Relaxed structures from a DFT study of cyclo[C(CH3)CH2CH2CH2CH2] adsorbed on Si-terminated ZrSi2(021) (axes c < a < b)

They can include metastable forms and reference structures, such as a clean host or a free molecule. Learned potentials proposed many of the starting structures, and made any amorphous part.

A slab (C6H11Si36Zr18), relaxed in rev-vdW-DF2 with the first 30 atoms held:
71
Lattice="9.9472 0 0 -3.7619 9.2084 0 0 0 27.5" pbc="T T F"
Si 2.498 0.55 6
Si 4.559 3.619 6
Si 6.621 6.689 6
Si 7.399 1.712 6.352
Si -0.487 4.781 6.352
Si 1.575 7.851 6.352
Zr 9.669 0.187 7.045
Zr 1.783 3.256 7.045
Zr 3.845 6.326 7.045
Zr 4.782 1.242 7.301
Zr 6.844 4.311 7.301
Zr -1.041 7.381 7.301
Si -0.833 2.787 7.993
Si 1.229 5.856 7.993
Si 3.291 8.926 7.993
Si 2.007 0.879 8.345
Si 4.068 3.949 8.345
Si 6.13 7.018 8.345
Si 5.917 2.707 9.291
Si -1.969 5.777 9.291
Si 0.093 8.846 9.291
Si 8.756 0.8 9.642
Si 0.871 3.869 9.642
Si 2.932 6.939 9.642
Zr 3.141 2.345 10.335
Zr 5.202 5.414 10.335
Zr -2.683 8.484 10.335
Zr 6.14 0.33 10.591
Zr 8.202 3.4 10.591
Zr 0.316 6.469 10.591
Si 0.508 1.885 11.296
Si 2.571 4.956 11.267
Si 4.633 8.024 11.269
Si -0.406 9.18 11.64
Si 5.407 3.059 11.655
Si -2.487 6.117 11.655
Si 7.24 1.826 12.578
Si -0.654 4.888 12.579
Si 1.411 7.959 12.588
Si 4.313 6.009 12.954
Si 2.274 2.935 13.066
Si -3.556 9.065 13.074
Zr 4.594 1.38 13.605
Zr 6.62 4.463 13.644
Zr -1.243 7.503 13.611
Zr -0.409 2.506 13.837
Zr 1.674 5.558 13.855
Zr 3.732 8.624 13.856
Si 1.93 0.943 14.495
Si 3.924 4.13 14.508
Si 5.901 7.078 14.504
Si 7.007 1.956 14.911
Si -0.857 5.046 14.911
Si 1.193 8.101 14.922
H -0.393 1.85 16.037
C 1.674 1.118 16.433
H -2.405 8.096 16.404
H 3.123 2.753 16.7
C 0.438 1.986 16.779
H 0.676 3.057 16.838
H 3.82 1.119 16.885
C 2.925 1.735 17.074
H 5.396 8.746 17.148
C -2.386 8.944 17.113
H -1.582 8.717 17.833
C 6.201 9.089 17.822
C -0.137 1.385 18.068
H 2.799 1.798 18.17
H 8.769 1.693 18.251
H 6.138 8.485 18.739
H 0.465 1.709 18.933

A slab (C6H11Si36Zr18), relaxed in rev-vdW-DF2 with the first 30 atoms held:
71
Lattice="9.9472 0 0 -3.7619 9.2084 0 0 0 27.5" pbc="T T F"
Si 2.498 0.55 6
Si 4.559 3.619 6
Si 6.621 6.689 6
Si 7.399 1.712 6.352
Si -0.487 4.781 6.352
Si 1.575 7.851 6.352
Zr 9.669 0.187 7.045
Zr 1.783 3.256 7.045
Zr 3.845 6.326 7.045
Zr 4.782 1.242 7.301
Zr 6.844 4.311 7.301
Zr -1.041 7.381 7.301
Si -0.833 2.787 7.993
Si 1.229 5.856 7.993
Si 3.291 8.926 7.993
Si 2.007 0.879 8.345
Si 4.068 3.949 8.345
Si 6.13 7.018 8.345
Si 5.917 2.707 9.291
Si -1.969 5.777 9.291
Si 0.093 8.846 9.291
Si 8.756 0.8 9.642
Si 0.871 3.869 9.642
Si 2.932 6.939 9.642
Zr 3.141 2.345 10.335
Zr 5.202 5.414 10.335
Zr -2.683 8.484 10.335
Zr 6.14 0.33 10.591
Zr 8.202 3.4 10.591
Zr 0.316 6.469 10.591
Si 0.508 1.883 11.268
Si 2.568 4.956 11.303
Si 4.635 8.027 11.268
Si 5.42 3.041 11.638
Si -2.476 6.128 11.655
Si -0.424 9.184 11.655
Si 7.238 1.82 12.585
Si -0.642 4.896 12.58
Si 1.41 7.952 12.58
Si -3.565 9.077 12.968
Si 2.263 2.921 13.059
Si 4.337 6.01 13.059
Zr 4.584 1.363 13.605
Zr 6.659 4.45 13.605
Zr -1.264 7.531 13.645
Zr -0.389 2.486 13.854
Zr 1.655 5.57 13.86
Zr 3.738 8.629 13.854
Si 3.998 3.997 14.449
Si 1.788 0.952 14.522
Si 5.981 7.195 14.521
Si 7.024 1.963 14.917
Si -0.881 5.024 14.911
Si 1.202 8.125 14.911
H 1.61 4.513 16.277
H 2.626 6.023 16.272
C 3.772 4.156 16.379
H 4.443 2.095 16.626
H 5.935 4.313 16.616
C 2.526 4.995 16.677
H 2.707 2.296 16.939
H 5.095 5.848 16.921
C 3.689 2.776 17.068
C 5.021 4.758 17.058
H 2.335 5.127 17.758
C 4.051 3.045 18.547
C 4.914 4.334 18.541
H 4.585 2.188 18.983
H 5.909 4.174 18.979
H 3.139 3.188 19.145
H 4.433 5.128 19.132

A slab (C6H11Si36Zr18), relaxed in rev-vdW-DF2 with the first 30 atoms held:
71
Lattice="9.9472 0 0 -3.7619 9.2084 0 0 0 27.5" pbc="T T F"
Si 2.498 0.55 6
Si 4.559 3.619 6
Si 6.621 6.689 6
Si 7.399 1.712 6.352
Si -0.487 4.781 6.352
Si 1.575 7.851 6.352
Zr 9.669 0.187 7.045
Zr 1.783 3.256 7.045
Zr 3.845 6.326 7.045
Zr 4.782 1.242 7.301
Zr 6.844 4.311 7.301
Zr -1.041 7.381 7.301
Si -0.833 2.787 7.993
Si 1.229 5.856 7.993
Si 3.291 8.926 7.993
Si 2.007 0.879 8.345
Si 4.068 3.949 8.345
Si 6.13 7.018 8.345
Si 5.917 2.707 9.291
Si -1.969 5.777 9.291
Si 0.093 8.846 9.291
Si 8.756 0.8 9.642
Si 0.871 3.869 9.642
Si 2.932 6.939 9.642
Zr 3.141 2.345 10.335
Zr 5.202 5.414 10.335
Zr -2.683 8.484 10.335
Zr 6.14 0.33 10.591
Zr 8.202 3.4 10.591
Zr 0.316 6.469 10.591
Si 0.507 1.885 11.301
Si 2.572 4.955 11.268
Si 4.633 8.024 11.27
Si -0.404 9.18 11.639
Si 5.41 3.058 11.654
Si -2.485 6.115 11.655
Si 7.244 1.825 12.579
Si -0.652 4.883 12.579
Si 1.413 7.959 12.587
Si 4.312 6.008 12.953
Si 2.275 2.935 13.062
Si -3.555 9.064 13.073
Zr 4.597 1.381 13.601
Zr 6.62 4.461 13.644
Zr -1.24 7.503 13.606
Zr -0.407 2.502 13.852
Zr 1.674 5.558 13.856
Zr 3.732 8.623 13.856
Si 1.939 0.938 14.486
Si 3.924 4.129 14.509
Si 5.904 7.077 14.504
Si 7.004 1.953 14.911
Si -0.858 5.051 14.911
Si 1.194 8.103 14.921
H -0.421 1.695 16.075
C 1.675 1.133 16.419
H -3.162 8.44 16.487
H 3.101 2.775 16.721
H 0.609 3.054 16.669
C 0.428 1.972 16.753
H 3.822 1.149 16.865
C 2.92 1.748 17.075
C -2.426 8.995 17.095
H -1.543 8.347 17.212
C -0.024 1.537 18.172
H 8.827 1.453 18.221
H 2.803 1.792 18.172
C 0.674 0.176 18.433
H 6.15 8.611 18.761
H 0.271 2.288 18.919
H 1.43 0.275 19.226

A slab (C6H11Si36Zr18), relaxed in rev-vdW-DF2 with the first 30 atoms held:
71
Lattice="9.9472 0 0 -3.7619 9.2084 0 0 0 27.5" pbc="T T F"
Si 2.498 0.55 6
Si 4.559 3.619 6
Si 6.621 6.689 6
Si 7.399 1.712 6.352
Si -0.487 4.781 6.352
Si 1.575 7.851 6.352
Zr 9.669 0.187 7.045
Zr 1.783 3.256 7.045
Zr 3.845 6.326 7.045
Zr 4.782 1.242 7.301
Zr 6.844 4.311 7.301
Zr -1.041 7.381 7.301
Si -0.833 2.787 7.993
Si 1.229 5.856 7.993
Si 3.291 8.926 7.993
Si 2.007 0.879 8.345
Si 4.068 3.949 8.345
Si 6.13 7.018 8.345
Si 5.917 2.707 9.291
Si -1.969 5.777 9.291
Si 0.093 8.846 9.291
Si 8.756 0.8 9.642
Si 0.871 3.869 9.642
Si 2.932 6.939 9.642
Zr 3.141 2.345 10.335
Zr 5.202 5.414 10.335
Zr -2.683 8.484 10.335
Zr 6.14 0.33 10.591
Zr 8.202 3.4 10.591
Zr 0.316 6.469 10.591
Si 0.51 1.885 11.27
Si 2.569 4.955 11.3
Si 4.633 8.025 11.268
Si 5.42 3.041 11.639
Si -2.476 6.128 11.654
Si -0.424 9.185 11.655
Si 7.237 1.82 12.587
Si -0.641 4.895 12.579
Si 1.409 7.954 12.579
Si -3.574 9.076 12.954
Si 2.268 2.927 13.073
Si 4.337 6.004 13.062
Zr 4.583 1.366 13.606
Zr 6.658 4.451 13.603
Zr -1.266 7.531 13.643
Zr 1.655 5.573 13.85
Zr -0.391 2.484 13.856
Zr 3.735 8.627 13.855
Si 1.781 0.938 14.503
Si 3.997 4.008 14.488
Si 5.984 7.197 14.511
Si 7.017 1.963 14.92
Si -0.879 5.023 14.912
Si 1.203 8.123 14.909
H 1.656 4.848 16.085
C 3.733 4.212 16.421
H 2.576 2.359 16.484
H 5.224 5.793 16.73
H 2.74 6.174 16.66
C 2.521 5.101 16.754
H 5.878 4.138 16.871
C 3.334 2.881 17.095
C 5 4.773 17.081
H 4.188 2.193 17.213
H 0.963 4.671 18.241
C 2.062 4.693 18.178
H 4.883 4.819 18.177
C 2.687 3.296 18.433
H 1.937 2.557 18.752
H 2.408 5.427 18.918
H 3.442 3.35 19.23

A slab (C6H11Si36Zr18), relaxed in rev-vdW-DF2 with the first 30 atoms held:
71
Lattice="9.9472 0 0 -3.7619 9.2084 0 0 0 27.5" pbc="T T F"
Si 2.498 0.55 6
Si 4.559 3.619 6
Si 6.621 6.689 6
Si 7.399 1.712 6.352
Si -0.487 4.781 6.352
Si 1.575 7.851 6.352
Zr 9.669 0.187 7.045
Zr 1.783 3.256 7.045
Zr 3.845 6.326 7.045
Zr 4.782 1.242 7.301
Zr 6.844 4.311 7.301
Zr -1.041 7.381 7.301
Si -0.833 2.787 7.993
Si 1.229 5.856 7.993
Si 3.291 8.926 7.993
Si 2.007 0.879 8.345
Si 4.068 3.949 8.345
Si 6.13 7.018 8.345
Si 5.917 2.707 9.291
Si -1.969 5.777 9.291
Si 0.093 8.846 9.291
Si 8.756 0.8 9.642
Si 0.871 3.869 9.642
Si 2.932 6.939 9.642
Zr 3.141 2.345 10.335
Zr 5.202 5.414 10.335
Zr -2.683 8.484 10.335
Zr 6.14 0.33 10.591
Zr 8.202 3.4 10.591
Zr 0.316 6.469 10.591
Si 0.509 1.885 11.268
Si 2.57 4.954 11.267
Si 4.633 8.024 11.292
Si -2.466 6.114 11.642
Si 5.397 3.047 11.656
Si -0.419 9.196 11.658
Si 7.231 1.819 12.575
Si -0.65 4.891 12.588
Si 1.413 7.965 12.58
Si 2.25 2.941 12.952
Si 4.326 5.992 13.062
Si -3.545 9.074 13.074
Zr 4.556 1.393 13.646
Zr 6.643 4.436 13.608
Zr -1.228 7.519 13.617
Zr 3.715 8.642 13.823
Zr -0.389 2.49 13.854
Zr 1.674 5.556 13.858
Si 1.862 1.074 14.516
Si 3.844 4.01 14.501
Si 6.028 7.072 14.493
Si 7.027 1.977 14.906
Si -0.865 5.035 14.921
Si 1.206 8.094 14.917
H 4.228 8.835 16.078
C 5.822 7.237 16.438
H -2.271 8.449 16.385
H 4.505 5.502 16.736
H 6.244 5.103 16.756
C 4.742 8.274 16.894
C 5.498 5.864 17.044
C -2.803 7.761 17.072
H 9.547 0.954 17.151
H -2.11 6.938 17.305
H 3.932 7.759 17.434
C 9.223 0.103 17.776
H 5.502 5.929 18.148
C -3.25 8.571 18.295
H 8.576 0.503 18.569
H 1.297 0.044 18.655
H 6.429 7.9 19.128
